Relaxed structures: P63/m Nb3S4(10-10) on I4/mcm Co2B(101)

2 cells of Nb3S4(10-10) on 4 of Co2B(101), with [0001] along [10-1]; the film is strained by +2.5% and −4.1% in the plane and +1.4% along its normal. The learned potential PET-MAD placed the film on the substrate, for up to three pairs of terminations. DFT then relaxed up to 6 Å on each side of the interface, with the rest of the substrate held and the rest of the film rigid, and the same atoms of each slab alone.

The interface (28 B, 56 Co, 24 Nb and 32 S atoms), relaxed in r2SCAN+rVV10:
140
Lattice="5.1771 3.9182 0 -5.9308 7.8363 0 0 0 40.32" pbc="T T F"
Co -1.991 3.618 6.563
Co 2.08 3.618 6.563
Co -4.956 7.536 6.563
Co -0.885 7.536 6.563
B 2.011 1.522 6.825
B -0.954 5.44 6.825
B 3.117 5.44 6.825
B 0.151 9.358 6.825
Co -0.025 2.024 7.087
Co -2.99 5.943 7.087
Co 1.081 5.943 7.087
Co -1.884 9.861 7.087
Co -0.025 4.101 8.168
Co 4.047 4.101 8.168
Co -2.99 8.019 8.168
Co 1.081 8.019 8.168
B 0.905 0.685 8.43
B -2.06 4.603 8.43
B 2.011 4.603 8.43
B -0.955 8.521 8.43
Co 1.942 2.508 8.692
Co -1.024 6.426 8.692
Co 3.047 6.426 8.692
Co 0.082 10.344 8.692
Co -0.131 1.944 9.774
Co -3.097 5.862 9.774
Co 0.974 5.862 9.774
Co -1.991 9.78 9.774
B 0.905 3.766 10.036
B 4.976 3.766 10.036
B -2.06 7.684 10.036
B 2.011 7.684 10.036
Co -1.131 4.269 10.298
Co 2.941 4.269 10.298
Co -4.096 8.187 10.298
Co -0.025 8.187 10.298
Co 1.835 2.427 11.38
Co -1.131 6.345 11.38
Co 2.941 6.345 11.38
Co -0.025 10.263 11.38
B -0.201 2.929 11.642
B 3.87 2.929 11.642
B -3.166 6.847 11.642
B 0.905 6.847 11.642
Co -0.27 0.834 11.904
Co -3.236 4.752 11.904
Co 0.836 4.752 11.904
Co -2.13 8.67 11.904
Co -1.238 4.175 13.004
Co 2.829 4.173 12.988
Co -4.199 8.107 12.977
Co -0.128 8.097 13.014
B -4.254 6.015 13.211
B -3.163 9.924 13.244
B -1.319 2.092 13.251
B -0.199 6.002 13.265
Co 0.734 2.59 13.507
Co -2.224 6.499 13.513
Co 1.823 6.511 13.514
Co -1.128 10.4 13.51
Co -0.385 0.731 14.529
Co 0.725 4.635 14.605
Co -3.358 4.667 14.609
Co -2.24 8.569 14.598
B 2.721 5.166 14.837
B -1.306 5.147 14.908
B -4.294 9.07 14.899
B -0.218 9.071 14.957
Co 2.692 3.033 15.133
Co -1.383 3.055 15.15
Co -4.338 6.962 15.078
Co -0.242 6.979 15.168
Co -2.328 6.41 16.184
B -5.332 8.269 16.245
Co 0.621 2.497 16.256
Co 1.739 6.45 16.257
Co -1.248 10.368 16.257
B -2.365 4.369 16.38
B 1.723 4.353 16.431
B -1.235 8.251 16.362
Co 3.688 4.836 16.606
Co -0.344 4.776 16.732
Co -3.34 8.629 16.768
Co 0.788 8.834 16.786
Nb 2.522 2.939 18.234
Nb 0.105 0.7 18.46
S -1.957 8.636 18.608
S -4.47 6.463 18.748
S 0.737 2.559 19.874
S 3.312 4.526 19.903
Nb -3.725 8.356 20.26
Nb -1.224 10.319 20.259
S -2.443 6.579 21.701
S 0.125 8.542 21.698
S -5.46 7.888 22.126
S -2.893 9.86 22.126
S -1.839 3.103 22.289
S 0.752 5.061 22.287
Nb 0.56 2.627 22.486
Nb 3.15 4.586 22.487
Nb -3.308 5.015 23.387
Nb -0.713 6.98 23.394
Nb -3.385 7.83 23.643
Nb -0.8 9.788 23.646
Nb -1.309 2.388 24.605
Nb 1.28 4.347 24.605
S 1.093 1.913 24.792
S 3.682 3.873 24.792
S -1.219 4.948 24.924
S 1.37 6.907 24.924
S -4.242 6.275 25.332
S -1.654 8.234 25.332
Nb -2.923 4.519 26.798
Nb -0.334 6.478 26.798
S -1.44 2.556 27.236
S 1.148 4.515 27.236
S -2.315 6.395 28.246
S 0.274 8.354 28.246
Nb -0.832 4.431 28.689
Nb 1.757 6.39 28.689
S 0.459 2.725 30.239
S 3.047 4.684 30.239
S -2.587 4.066 30.55
S 0.001 6.025 30.55
S -4.907 7.13 30.556
S -2.319 9.089 30.556
Nb -2.493 6.631 30.798
Nb 0.096 8.59 30.798
Nb -0.397 1.17 31.935
Nb 2.192 3.129 31.935
Nb -0.528 4.03 32.087
Nb 2.061 5.989 32.087
Nb -4.427 6.486 32.819
Nb -1.839 8.445 32.819
S -2.049 6.035 33.21
S 0.54 7.994 33.21
S -4.228 8.919 33.468
S -1.64 10.879 33.468
S -1.401 2.498 33.742
S 1.187 4.457 33.742

The strained slab of P63/m Nb3S4(10-10) alone (24 Nb and 32 S atoms), relaxed in r2SCAN+rVV10:
56
Lattice="5.1771 3.9182 0 -5.9308 7.8363 0 0 0 28.8" pbc="T T F"
Nb 0.091 0.513 6.754
Nb 2.679 2.472 6.754
S -4.414 6.465 6.96
S -1.825 8.424 6.96
S 0.648 2.467 8.086
S 3.237 4.426 8.086
Nb -3.772 8.307 8.46
Nb -1.183 10.266 8.46
S -2.456 6.566 10.007
S 0.132 8.524 10.007
S -5.471 7.864 10.399
S -2.883 9.822 10.399
S -1.837 3.059 10.57
S 0.752 5.018 10.57
Nb 0.566 2.574 10.764
Nb 3.155 4.533 10.765
Nb -3.292 4.98 11.686
Nb -0.703 6.939 11.687
Nb -3.392 7.808 11.933
Nb -0.803 9.767 11.933
Nb -1.301 2.35 12.886
Nb 1.288 4.309 12.886
S 1.101 1.875 13.074
S 3.689 3.834 13.074
S -1.211 4.91 13.205
S 1.378 6.869 13.205
S -4.234 6.237 13.613
S -1.646 8.196 13.613
Nb -2.915 4.48 15.08
Nb -0.327 6.439 15.08
S -1.433 2.518 15.518
S 1.156 4.477 15.518
S -2.307 6.357 16.528
S 0.282 8.316 16.528
Nb -0.824 4.392 16.97
Nb 1.764 6.351 16.97
S 0.467 2.686 18.521
S 3.055 4.645 18.521
S -2.579 4.027 18.832
S 0.009 5.987 18.832
S -4.899 7.091 18.837
S -2.311 9.05 18.837
Nb -2.485 6.592 19.08
Nb 0.104 8.551 19.08
Nb -0.389 1.131 20.217
Nb 2.2 3.091 20.217
Nb -0.52 3.992 20.369
Nb 2.069 5.951 20.369
Nb -4.419 6.447 21.101
Nb -1.831 8.406 21.101
S -2.041 5.996 21.492
S 0.548 7.955 21.492
S -4.22 8.881 21.75
S -1.632 10.84 21.75
S -1.394 2.459 22.024
S 1.195 4.419 22.024

The interface (28 B, 56 Co, 24 Nb and 32 S atoms), relaxed in r2SCAN+rVV10:
140
Lattice="5.1771 3.9182 0 -5.9308 7.8363 0 0 0 40.32" pbc="T T F"
Co -1.991 3.618 6.695
Co 2.08 3.618 6.695
Co -4.956 7.536 6.695
Co -0.885 7.536 6.695
B 2.011 1.522 6.957
B -0.954 5.44 6.957
B 3.117 5.44 6.957
B 0.151 9.358 6.957
Co -0.025 2.024 7.219
Co -2.99 5.943 7.219
Co 1.081 5.943 7.219
Co -1.884 9.861 7.219
Co -0.025 4.101 8.301
Co 4.047 4.101 8.301
Co -2.99 8.019 8.301
Co 1.081 8.019 8.301
B 0.905 0.685 8.563
B -2.06 4.603 8.563
B 2.011 4.603 8.563
B -0.955 8.521 8.563
Co 1.942 2.508 8.825
Co -1.024 6.426 8.825
Co 3.047 6.426 8.825
Co 0.082 10.344 8.825
Co -0.131 1.944 9.907
Co -3.097 5.862 9.907
Co 0.974 5.862 9.907
Co -1.991 9.78 9.907
B 0.905 3.766 10.168
B 4.976 3.766 10.168
B -2.06 7.684 10.168
B 2.011 7.684 10.168
Co -1.131 4.269 10.43
Co 2.941 4.269 10.43
Co -4.096 8.187 10.43
Co -0.025 8.187 10.43
Co 1.835 2.427 11.512
Co -1.131 6.345 11.512
Co 2.941 6.345 11.512
Co -0.025 10.263 11.512
B -0.201 2.929 11.774
B 3.87 2.929 11.774
B -3.166 6.847 11.774
B 0.905 6.847 11.774
Co -0.27 0.834 12.036
Co -3.236 4.752 12.036
Co 0.836 4.752 12.036
Co -2.13 8.67 12.036
Co -1.228 4.177 13.148
Co 2.84 4.196 13.138
Co -4.204 8.106 13.112
Co -0.126 8.106 13.102
B 2.773 2.124 13.346
B -0.184 6.009 13.347
B -1.284 2.084 13.408
B -4.267 5.999 13.37
Co -2.235 6.49 13.632
Co -1.115 10.443 13.634
Co 0.743 2.59 13.661
Co 1.856 6.505 13.653
Co -2.26 8.599 14.637
Co -0.335 0.738 14.747
Co -3.324 4.658 14.74
Co 0.735 4.663 14.727
B -0.211 9.099 14.97
B 1.656 1.264 15.078
B -1.29 5.144 15.104
B 2.837 5.176 15.069
Co -4.339 6.986 15.225
Co -0.269 6.972 15.196
Co -1.312 3.077 15.319
Co 2.745 3.057 15.269
Co -2.345 6.449 16.289
Co 1.741 6.452 16.308
B -1.288 8.281 16.32
B 1.81 4.402 16.416
Co -1.208 10.348 16.403
Co 0.714 2.589 16.5
B -2.306 4.359 16.544
B -5.253 8.313 16.506
Co -3.223 8.714 16.82
Co 0.652 8.698 16.798
Co 3.812 4.731 16.913
Co -0.208 4.959 16.955
S 0.666 6.638 18.342
S -2.007 4.599 18.463
S 0.068 9.906 18.619
S -2.521 7.925 18.699
S 1.094 3.197 18.884
S 3.669 5.14 19.005
Nb -4.937 8.577 18.978
Nb -2.467 10.43 19.03
Nb -0.244 5.073 20.066
Nb 2.307 6.985 20.124
Nb -2.992 5.968 20.233
Nb -0.436 7.921 20.193
Nb 1.648 2.435 21.231
Nb 4.261 4.421 21.268
S -4.465 7.833 21.34
S -1.867 9.813 21.345
S -0.799 3.07 21.595
S 1.775 4.992 21.606
S -1.269 6.366 21.914
S 1.29 8.335 21.929
Nb 0.061 4.59 23.443
Nb 2.65 6.549 23.443
S 1.547 2.63 23.881
S 4.136 4.589 23.881
S -1.91 4.514 24.891
S 0.678 6.473 24.891
Nb -0.422 2.554 25.334
Nb 2.166 4.513 25.334
S 0.917 0.8 26.794
S 3.505 2.759 26.794
S 0.461 4.072 27.201
S 3.049 6.031 27.201
S -1.832 7.122 27.336
S 0.757 9.081 27.336
Nb -2.029 4.683 27.525
Nb 0.559 6.642 27.525
Nb -3.281 9.03 28.47
Nb -0.692 10.989 28.47
Nb -0.036 2.049 28.728
Nb 2.553 4.008 28.728
Nb -1.287 6.395 29.656
Nb 1.302 8.354 29.656
S -1.478 3.959 29.846
S 1.11 5.918 29.846
S -3.781 7 29.989
S -1.193 8.959 29.989
S 1.703 2.443 30.407
S 4.291 4.402 30.407
Nb -2.899 8.525 31.884
Nb -0.31 10.484 31.884
S -1.392 6.528 32.269
S 1.197 8.487 32.269
S -4.836 8.392 33.407
S -2.248 10.351 33.407
Nb -3.426 6.528 33.63
Nb -0.838 8.487 33.63

The strained slab of P63/m Nb3S4(10-10) alone (24 Nb and 32 S atoms), relaxed in r2SCAN+rVV10:
56
Lattice="5.1771 3.9182 0 -5.9308 7.8363 0 0 0 28.8" pbc="T T F"
S -1.939 4.636 6.772
S 0.65 6.596 6.772
S -2.426 7.97 7.018
S 0.163 9.929 7.018
S 1.325 3.014 7.297
S 3.914 4.973 7.297
Nb -4.806 8.425 7.683
Nb -2.217 10.384 7.683
Nb -0.17 4.989 8.437
Nb 2.419 6.948 8.437
Nb -2.935 5.954 8.575
Nb -0.347 7.913 8.575
Nb 1.777 2.418 9.707
Nb 4.365 4.377 9.707
S -0.716 3.022 9.968
S 1.872 4.981 9.968
S -4.33 7.797 9.974
S -1.741 9.756 9.974
S -1.159 6.296 10.263
S 1.43 8.255 10.263
Nb 0.111 4.615 11.835
Nb 2.7 6.575 11.835
S 1.597 2.656 12.273
S 4.186 4.615 12.273
S -1.86 4.54 13.283
S 0.729 6.499 13.283
Nb -0.372 2.579 13.726
Nb 2.217 4.538 13.726
S 0.967 0.826 15.186
S 3.556 2.785 15.186
S 0.511 4.098 15.593
S 3.1 6.057 15.593
S -1.782 7.148 15.728
S 0.807 9.107 15.728
Nb -1.979 4.709 15.917
Nb 0.61 6.668 15.917
Nb -3.231 9.056 16.861
Nb -0.642 11.015 16.861
Nb 0.015 2.075 17.12
Nb 2.603 4.034 17.12
Nb -1.237 6.421 18.048
Nb 1.352 8.38 18.048
S -1.428 3.985 18.238
S 1.161 5.944 18.238
S -3.731 7.026 18.381
S -1.143 8.985 18.381
S 1.753 2.469 18.799
S 4.342 4.428 18.799
Nb -2.849 8.551 20.276
Nb -0.26 10.51 20.276
S -1.342 6.554 20.661
S 1.247 8.513 20.661
S -4.786 8.418 21.799
S -2.198 10.377 21.799
Nb -3.376 6.554 22.022
Nb -0.788 8.513 22.022
